Relaxed structures from a DFT study of BCl3 adsorbed on bare CoSi2(111), ending in a Si-Co-Si trilayer

They can include metastable forms and reference structures, such as a clean host or a free molecule. Learned potentials proposed many of the starting structures, and made any amorphous part.

A slab (BCl3Co27Si54), relaxed in r2SCAN+rVV10 with the first 27 atoms held:
85
Lattice="11.2586 0 0 -5.6293 9.7502 0 0 0 29" pbc="T T F"
Si 0 0 5
Si 3.753 0 5
Si 7.506 0 5
Si -1.876 3.25 5
Si 1.876 3.25 5
Si 5.629 3.25 5
Si -3.753 6.5 5
Si 0 6.5 5
Si 3.753 6.5 5
Co 0 2.167 5.766
Co 3.753 2.167 5.766
Co 7.506 2.167 5.766
Co -1.876 5.417 5.766
Co 1.876 5.417 5.766
Co 5.629 5.417 5.766
Co -3.753 8.667 5.766
Co 0 8.667 5.766
Co 3.753 8.667 5.766
Si 1.876 1.083 6.532
Si 5.629 1.083 6.532
Si 9.382 1.083 6.532
Si 0 4.333 6.532
Si 3.753 4.333 6.532
Si 7.506 4.333 6.532
Si -1.876 7.583 6.532
Si 1.876 7.583 6.532
Si 5.629 7.583 6.532
Si 0.002 2.142 8.039
Si 3.76 2.17 8.037
Si 7.5 2.176 8.043
Si -1.891 5.42 8.041
Si 1.899 5.417 8.045
Si 5.633 5.419 8.028
Si -3.766 8.662 8.035
Si -0.005 8.675 8.049
Si 3.783 8.654 8.036
Co 1.884 1.075 8.83
Co 9.38 1.067 8.826
Co 0.003 4.328 8.821
Co 3.766 4.338 8.844
Co 1.898 7.587 8.841
Co 5.629 1.087 8.85
Co 7.503 4.354 8.867
Co -1.899 7.58 8.867
Co 5.646 7.566 8.873
Si 0.008 6.5 9.505
Si 3.755 0.005 9.646
Si 7.507 0.003 9.64
Si 1.895 3.24 9.597
Si 5.634 3.25 9.648
Si 9.378 3.236 9.576
Si -5.624 9.745 9.632
Si 3.764 6.495 9.653
Si 7.499 6.499 9.711
Si 1.879 1.086 11.116
Si 5.635 1.086 11.142
Si 9.378 1.081 11.108
Si 0.036 4.268 11.103
Si 3.764 4.334 11.126
Si 7.521 4.33 11.15
Si 1.918 7.588 11.136
Si -1.901 7.582 11.159
Si 5.65 7.583 11.165
Co 0.013 6.479 11.771
Co -1.862 3.241 11.86
Co 1.902 3.246 11.9
Co 1.888 9.736 11.946
Co 5.61 9.747 11.925
Co 5.644 3.256 11.959
Co -1.873 9.74 11.951
Co 3.769 6.512 12.059
Co 7.477 6.509 12.105
Si -1.783 5.367 12.489
Si 1.844 5.393 12.504
Si 0.008 8.659 12.528
Si 0.013 2.163 12.577
Si 3.762 2.158 12.606
Si 7.518 2.15 12.583
Si 5.573 5.359 12.564
Si 3.744 8.713 12.62
Si -3.772 8.773 12.582
B 3.848 6.631 14.004
Cl -2.849 6.038 14.247
Cl 2.325 5.95 14.88
Cl 5.029 7.117 15.249

A slab (BCl3Co27Si54), relaxed in r2SCAN+rVV10 with the first 27 atoms held:
85
Lattice="11.2586 0 0 -5.6293 9.7502 0 0 0 29" pbc="T T F"
Si 0 0 5
Si 3.753 0 5
Si 7.506 0 5
Si -1.876 3.25 5
Si 1.876 3.25 5
Si 5.629 3.25 5
Si -3.753 6.5 5
Si 0 6.5 5
Si 3.753 6.5 5
Co 0 2.167 5.766
Co 3.753 2.167 5.766
Co 7.506 2.167 5.766
Co -1.876 5.417 5.766
Co 1.876 5.417 5.766
Co 5.629 5.417 5.766
Co -3.753 8.667 5.766
Co 0 8.667 5.766
Co 3.753 8.667 5.766
Si 1.876 1.083 6.532
Si 5.629 1.083 6.532
Si 9.382 1.083 6.532
Si 0 4.333 6.532
Si 3.753 4.333 6.532
Si 7.506 4.333 6.532
Si -1.876 7.583 6.532
Si 1.876 7.583 6.532
Si 5.629 7.583 6.532
Si 0.005 2.161 8.041
Si 3.757 2.163 8.041
Si 7.511 2.163 8.041
Si -1.873 5.413 8.043
Si 1.883 5.413 8.043
Si 5.635 5.414 8.041
Si -3.75 8.665 8.041
Si 0.005 8.665 8.043
Si 3.76 8.665 8.041
Co 1.881 1.08 8.844
Co 5.634 1.081 8.844
Co 9.388 1.08 8.845
Co 0.005 4.327 8.842
Co 3.759 4.33 8.844
Co 7.51 4.33 8.844
Co -1.874 7.582 8.842
Co 1.884 7.582 8.842
Co 5.634 7.581 8.844
Si -1.873 3.246 9.635
Si 1.882 3.246 9.634
Si 5.634 3.247 9.638
Si -3.749 6.497 9.634
Si 0.005 6.497 9.622
Si 3.758 6.497 9.634
Si -5.625 9.747 9.639
Si -1.872 9.748 9.634
Si 1.881 9.748 9.635
Si 1.886 1.076 11.14
Si 5.64 1.079 11.139
Si 9.393 1.077 11.14
Si 0.01 4.324 11.139
Si 3.765 4.326 11.139
Si 7.514 4.326 11.139
Si -1.868 7.578 11.138
Si 1.889 7.579 11.138
Si 5.64 7.578 11.14
Co -1.868 3.244 11.93
Co 1.886 3.244 11.93
Co 5.638 3.244 11.934
Co -3.744 6.495 11.929
Co 0.009 6.495 11.913
Co 3.762 6.495 11.93
Co -5.62 9.745 11.936
Co -1.868 9.745 11.93
Co 1.886 9.745 11.93
Si 0.006 2.164 12.592
Si 3.759 2.163 12.591
Si 7.512 2.163 12.591
Si -1.87 5.414 12.577
Si 1.881 5.413 12.576
Si 5.635 5.413 12.591
Si -3.746 8.662 12.592
Si 0.006 8.662 12.577
Si 3.758 8.662 12.592
Cl 0.003 4.759 15.928
B -0.002 6.5 15.915
Cl -1.513 7.366 15.927
Cl 1.503 7.375 15.927

A slab (BCl3Co27Si54), relaxed in r2SCAN+rVV10 with the first 27 atoms held:
85
Lattice="11.2586 0 0 -5.6293 9.7502 0 0 0 29" pbc="T T F"
Si 0 0 5
Si 3.753 0 5
Si 7.506 0 5
Si -1.876 3.25 5
Si 1.876 3.25 5
Si 5.629 3.25 5
Si -3.753 6.5 5
Si 0 6.5 5
Si 3.753 6.5 5
Co 0 2.167 5.766
Co 3.753 2.167 5.766
Co 7.506 2.167 5.766
Co -1.876 5.417 5.766
Co 1.876 5.417 5.766
Co 5.629 5.417 5.766
Co -3.753 8.667 5.766
Co 0 8.667 5.766
Co 3.753 8.667 5.766
Si 1.876 1.083 6.532
Si 5.629 1.083 6.532
Si 9.382 1.083 6.532
Si 0 4.333 6.532
Si 3.753 4.333 6.532
Si 7.506 4.333 6.532
Si -1.876 7.583 6.532
Si 1.876 7.583 6.532
Si 5.629 7.583 6.532
Si -0.021 2.165 8.048
Si 3.771 2.153 8.047
Si 7.509 2.16 8.034
Si -1.882 5.409 8.031
Si 5.641 5.418 8.033
Si -3.749 8.65 8.039
Si 0.001 8.659 8.038
Si 3.744 8.665 8.043
Si 1.881 5.433 8.055
Co 1.874 1.073 8.82
Co 0 4.346 8.842
Co 3.764 4.333 8.834
Co 7.506 4.325 8.827
Co -1.869 7.569 8.836
Co 5.631 7.58 8.829
Co 5.653 1.064 8.866
Co 9.368 1.072 8.861
Co 1.867 7.597 8.885
Si 1.878 3.247 9.562
Si 5.641 3.242 9.627
Si 9.381 3.248 9.63
Si 3.755 6.5 9.616
Si 7.502 6.489 9.616
Si -1.874 9.74 9.594
Si 5.628 9.742 9.627
Si 7.517 0 9.71
Si -0.001 6.503 9.666
Si 1.886 1.067 11.112
Si 3.79 4.322 11.127
Si 7.499 4.328 11.1
Si -0.003 4.36 11.133
Si -1.923 7.55 11.113
Si 5.64 7.564 11.113
Si 5.648 1.072 11.154
Si 9.381 1.072 11.155
Si 1.844 7.594 11.184
Co 1.879 3.249 11.838
Co 0.019 -0.001 11.926
Co 5.633 3.234 11.933
Co -1.851 3.258 11.926
Co 3.729 6.49 11.909
Co 7.496 6.476 11.918
Co -1.875 9.724 11.879
Co 7.535 0.015 12.079
Co -0.04 6.518 12.075
Si 0.019 2.166 12.547
Si 3.735 2.157 12.536
Si 1.895 5.376 12.541
Si 7.535 2.272 12.566
Si -1.927 5.376 12.596
Si 5.618 5.415 12.604
Si -3.756 8.649 12.573
Si 3.852 8.623 12.552
Si -0.076 8.661 12.591
B -0.234 6.425 14.007
Cl 1.105 9.383 14.278
Cl 1.189 5.512 14.867
Cl -1.302 7.068 15.28

A slab (BCl3Co27Si54), relaxed in rev-vdW-DF2 with the first 27 atoms held:
85
Lattice="11.3464 0 0 -5.6732 9.8263 0 0 0 29.2262" pbc="T T F"
Si 0 0 5.039
Si 3.782 0 5.039
Si 7.564 0 5.039
Si -1.891 3.275 5.039
Si 1.891 3.275 5.039
Si 5.673 3.275 5.039
Si -3.782 6.551 5.039
Si 0 6.551 5.039
Si 3.782 6.551 5.039
Co 0 2.184 5.811
Co 3.782 2.184 5.811
Co 7.565 2.184 5.811
Co -1.891 5.459 5.811
Co 1.891 5.459 5.811
Co 5.673 5.459 5.811
Co -3.782 8.735 5.811
Co 0 8.735 5.811
Co 3.782 8.735 5.811
Si 1.891 1.091 6.583
Si 5.673 1.091 6.583
Si 9.455 1.091 6.583
Si 0 4.367 6.583
Si 3.782 4.367 6.583
Si 7.564 4.367 6.583
Si -1.891 7.642 6.583
Si 1.891 7.642 6.583
Si 5.673 7.642 6.583
Si 0.003 2.184 8.104
Si 3.78 2.177 8.103
Si 7.575 2.177 8.103
Si -1.889 5.456 8.114
Si 1.896 5.455 8.114
Si 5.678 5.464 8.103
Si -3.775 8.73 8.103
Si 0.004 8.734 8.114
Si 3.783 8.729 8.104
Co 1.889 1.084 8.907
Co 5.678 1.094 8.911
Co 9.467 1.084 8.907
Co 0.004 4.371 8.914
Co 3.791 4.362 8.912
Co 7.565 4.361 8.911
Co -1.88 7.636 8.914
Co 1.89 7.636 8.914
Co 5.68 7.648 8.907
Si -1.887 3.271 9.678
Si 1.897 3.271 9.677
Si 5.679 3.272 9.715
Si -3.777 6.546 9.678
Si 0.006 6.547 9.739
Si 3.789 6.548 9.676
Si -5.667 9.822 9.721
Si -1.886 9.824 9.677
Si 1.896 9.824 9.677
Si 1.895 1.083 11.217
Si 5.684 1.116 11.221
Si 9.471 1.081 11.218
Si 3.819 4.345 11.223
Si 7.548 4.346 11.221
Si 0.009 4.367 11.235
Si -1.876 7.634 11.234
Si 1.895 7.633 11.235
Si 5.684 7.643 11.218
Co -1.885 3.278 11.979
Co 1.901 3.28 11.978
Co 5.682 3.27 12.048
Co -3.767 6.539 11.98
Co 3.784 6.539 11.976
Co -5.664 9.821 12.04
Co -1.875 9.819 11.978
Co 1.891 9.818 11.979
Co 0.007 6.546 12.136
Si 0.005 2.182 12.684
Si 3.776 2.173 12.704
Si 7.582 2.173 12.704
Si -1.906 5.441 12.652
Si 1.918 5.443 12.652
Si 5.679 5.469 12.704
Si -3.774 8.73 12.686
Si 3.786 8.729 12.683
Si 0.006 8.755 12.652
B 0.009 6.545 14.19
Cl -1.507 5.652 15.032
Cl 1.547 5.673 15.026
Cl 0.001 8.307 15.029

A slab (BCl3Co27Si54), relaxed in vdW-DF2 with the first 27 atoms held:
85
Lattice="11.6053 0 0 -5.8027 10.0505 0 0 0 29.8932" pbc="T T F"
Si 0 0 5.154
Si 3.869 0 5.154
Si 7.737 0 5.154
Si -1.934 3.35 5.154
Si 1.934 3.35 5.154
Si 5.802 3.35 5.154
Si -3.869 6.7 5.154
Si 0 6.7 5.154
Si 3.869 6.7 5.154
Co 0 2.234 5.944
Co 3.869 2.234 5.944
Co 7.737 2.234 5.944
Co -1.934 5.584 5.944
Co 1.934 5.584 5.944
Co 5.802 5.584 5.944
Co -3.869 8.934 5.944
Co 0 8.934 5.944
Co 3.869 8.934 5.944
Si 1.934 1.116 6.733
Si 5.802 1.116 6.733
Si 9.671 1.116 6.733
Si 0 4.466 6.733
Si 3.869 4.466 6.733
Si 7.737 4.466 6.733
Si -1.934 7.817 6.733
Si 1.934 7.817 6.733
Si 5.802 7.817 6.733
Si 3.864 2.226 8.283
Si 7.739 2.237 8.276
Si -0.005 2.253 8.291
Si -1.941 5.582 8.276
Si 1.934 5.598 8.286
Si 5.82 5.589 8.281
Si -3.838 8.897 8.288
Si -0.006 8.943 8.269
Si 3.859 8.931 8.292
Co 1.926 1.089 9.108
Co 5.797 1.124 9.104
Co 9.675 1.125 9.116
Co 3.879 4.478 9.116
Co 7.741 4.464 9.115
Co 1.91 7.82 9.146
Co 5.813 7.815 9.109
Co 0.001 4.495 9.169
Co -1.895 7.789 9.151
Si 1.949 3.342 9.801
Si 7.735 0.015 9.926
Si 5.811 3.355 9.934
Si 3.873 6.706 9.904
Si -1.929 10.035 9.936
Si 5.793 10.037 9.944
Si -1.937 3.354 9.956
Si -3.864 6.698 9.953
Si 0.019 6.697 10.058
Si 1.931 1.038 11.48
Si 9.665 1.128 11.487
Si 5.797 1.155 11.451
Si 3.871 4.46 11.511
Si 7.728 4.456 11.478
Si -1.866 7.783 11.535
Si 5.797 7.787 11.482
Si 1.907 7.872 11.517
Si 0.01 4.558 11.587
Co 1.914 3.291 12.091
Co 3.811 6.696 12.248
Co 7.71 0.043 12.273
Co -1.92 3.377 12.317
Co 5.798 3.369 12.3
Co -3.849 6.706 12.306
Co -1.929 10.021 12.293
Co 5.795 10.015 12.31
Co 0.081 6.727 12.668
Si 3.894 2.195 12.928
Si -0.044 2.178 12.953
Si 7.741 2.26 13.05
Si -1.971 5.573 13.034
Si 5.802 5.612 13.02
Si -3.882 8.936 13.038
Si 3.85 8.941 12.988
Si 1.979 5.482 13.13
Si -0.01 9.017 13.054
B 0.169 7.408 14.687
Cl 2.231 4.58 15.084
Cl 1.606 7.931 15.664
Cl -1.252 7.074 15.772

A slab (BCl3Co27Si54), relaxed in rev-vdW-DF2 with the first 27 atoms held:
85
Lattice="11.3464 0 0 -5.6732 9.8263 0 0 0 29.2262" pbc="T T F"
Si 0 0 5.039
Si 3.782 0 5.039
Si 7.564 0 5.039
Si -1.891 3.275 5.039
Si 1.891 3.275 5.039
Si 5.673 3.275 5.039
Si -3.782 6.551 5.039
Si 0 6.551 5.039
Si 3.782 6.551 5.039
Co 0 2.184 5.811
Co 3.782 2.184 5.811
Co 7.565 2.184 5.811
Co -1.891 5.459 5.811
Co 1.891 5.459 5.811
Co 5.673 5.459 5.811
Co -3.782 8.735 5.811
Co 0 8.735 5.811
Co 3.782 8.735 5.811
Si 1.891 1.091 6.583
Si 5.673 1.091 6.583
Si 9.455 1.091 6.583
Si 0 4.367 6.583
Si 3.782 4.367 6.583
Si 7.564 4.367 6.583
Si -1.891 7.642 6.583
Si 1.891 7.642 6.583
Si 5.673 7.642 6.583
Si -0.018 2.189 8.11
Si 3.801 2.177 8.108
Si 7.569 2.175 8.095
Si -1.891 5.447 8.092
Si 1.898 5.474 8.111
Si 5.68 5.458 8.093
Si -3.782 8.721 8.105
Si 0.003 8.726 8.1
Si 3.768 8.729 8.104
Co 1.889 1.091 8.892
Co 5.699 1.072 8.937
Co 9.443 1.08 8.932
Co 0.005 4.383 8.918
Co 3.794 4.369 8.904
Co 7.566 4.357 8.895
Co -1.881 7.625 8.911
Co 5.666 7.637 8.903
Co 1.879 7.654 8.96
Si -1.888 3.274 9.716
Si 1.895 3.277 9.689
Si 5.68 3.269 9.712
Si 3.778 6.549 9.728
Si 7.557 6.539 9.693
Si -1.89 9.819 9.674
Si 5.676 9.819 9.713
Si 0.001 6.553 9.768
Si 1.905 9.823 9.801
Si 1.907 1.088 11.204
Si 5.699 1.084 11.247
Si 9.459 1.082 11.246
Si 0.004 4.402 11.233
Si 3.812 4.358 11.21
Si 7.556 4.357 11.188
Si -1.934 7.601 11.209
Si 5.678 7.622 11.21
Si 1.855 7.651 11.281
Co 0.024 0.005 12.028
Co -1.862 3.282 12.026
Co 1.893 3.277 11.993
Co 5.676 3.26 12.034
Co 3.753 6.545 12.047
Co 7.552 6.521 12.008
Co -1.881 9.802 11.97
Co 7.605 0.018 12.18
Co -0.036 6.573 12.214
Si 0.021 2.185 12.704
Si 3.763 2.176 12.691
Si 7.593 2.294 12.696
Si -1.941 5.416 12.735
Si 1.914 5.416 12.697
Si 5.658 5.455 12.742
Si -3.781 8.72 12.69
Si -0.076 8.732 12.722
Si 3.89 8.696 12.698
B -0.363 6.509 14.18
Cl 1.131 9.478 14.405
Cl 0.884 5.595 15.189
Cl -1.52 7.313 15.303

A slab (BCl3Co27Si54), relaxed in vdW-DF2 with the first 27 atoms held:
85
Lattice="11.6053 0 0 -5.8027 10.0505 0 0 0 29.8932" pbc="T T F"
Si 0 0 5.154
Si 3.869 0 5.154
Si 7.737 0 5.154
Si -1.934 3.35 5.154
Si 1.934 3.35 5.154
Si 5.802 3.35 5.154
Si -3.869 6.7 5.154
Si 0 6.7 5.154
Si 3.869 6.7 5.154
Co 0 2.234 5.944
Co 3.869 2.234 5.944
Co 7.737 2.234 5.944
Co -1.934 5.584 5.944
Co 1.934 5.584 5.944
Co 5.802 5.584 5.944
Co -3.869 8.934 5.944
Co 0 8.934 5.944
Co 3.869 8.934 5.944
Si 1.934 1.116 6.733
Si 5.802 1.116 6.733
Si 9.671 1.116 6.733
Si 0 4.466 6.733
Si 3.869 4.466 6.733
Si 7.737 4.466 6.733
Si -1.934 7.817 6.733
Si 1.934 7.817 6.733
Si 5.802 7.817 6.733
Si -0.009 2.25 8.292
Si 3.891 2.228 8.287
Si 7.745 2.22 8.273
Si -1.938 5.566 8.266
Si 1.942 5.596 8.283
Si 5.806 5.582 8.271
Si -3.857 8.919 8.29
Si 0 8.926 8.277
Si 3.844 8.921 8.288
Co 1.94 1.118 9.098
Co 5.83 1.096 9.145
Co 9.669 1.103 9.13
Co 0.006 4.494 9.14
Co 3.88 4.468 9.112
Co 7.735 4.453 9.095
Co -1.914 7.788 9.132
Co 5.795 7.814 9.107
Co 1.91 7.822 9.185
Si -1.929 3.349 9.939
Si 1.941 3.349 9.936
Si 5.804 3.343 9.944
Si 7.729 6.687 9.916
Si -5.792 10.046 9.94
Si -1.931 10.043 9.908
Si 0.002 6.702 10.047
Si 3.867 6.698 9.961
Si 1.955 10.049 10.031
Si 7.715 4.44 11.439
Si 1.97 1.114 11.473
Si 5.838 1.107 11.513
Si 9.689 1.11 11.498
Si 0.006 4.517 11.521
Si 3.899 4.461 11.476
Si -1.969 7.75 11.493
Si 5.809 7.801 11.473
Si 1.874 7.814 11.573
Co 0.036 0.011 12.3
Co 5.798 3.329 12.313
Co -1.907 3.359 12.289
Co 1.938 3.355 12.287
Co 3.843 6.706 12.324
Co 7.718 6.653 12.27
Co -1.905 10.009 12.251
Co 7.797 0.024 12.423
Co -0.044 6.714 12.64
Si 0.02 2.232 13.016
Si 3.843 2.221 13.019
Si 7.77 2.357 13.002
Si 1.974 5.547 13.016
Si -3.868 8.917 12.991
Si 4 8.902 13.008
Si -2.006 5.529 13.056
Si 5.778 5.58 13.052
Si -0.049 8.94 13.065
B -0.609 6.482 14.661
Cl 1.102 9.703 14.818
Cl 0.29 5.314 15.735
Cl -1.659 7.571 15.675
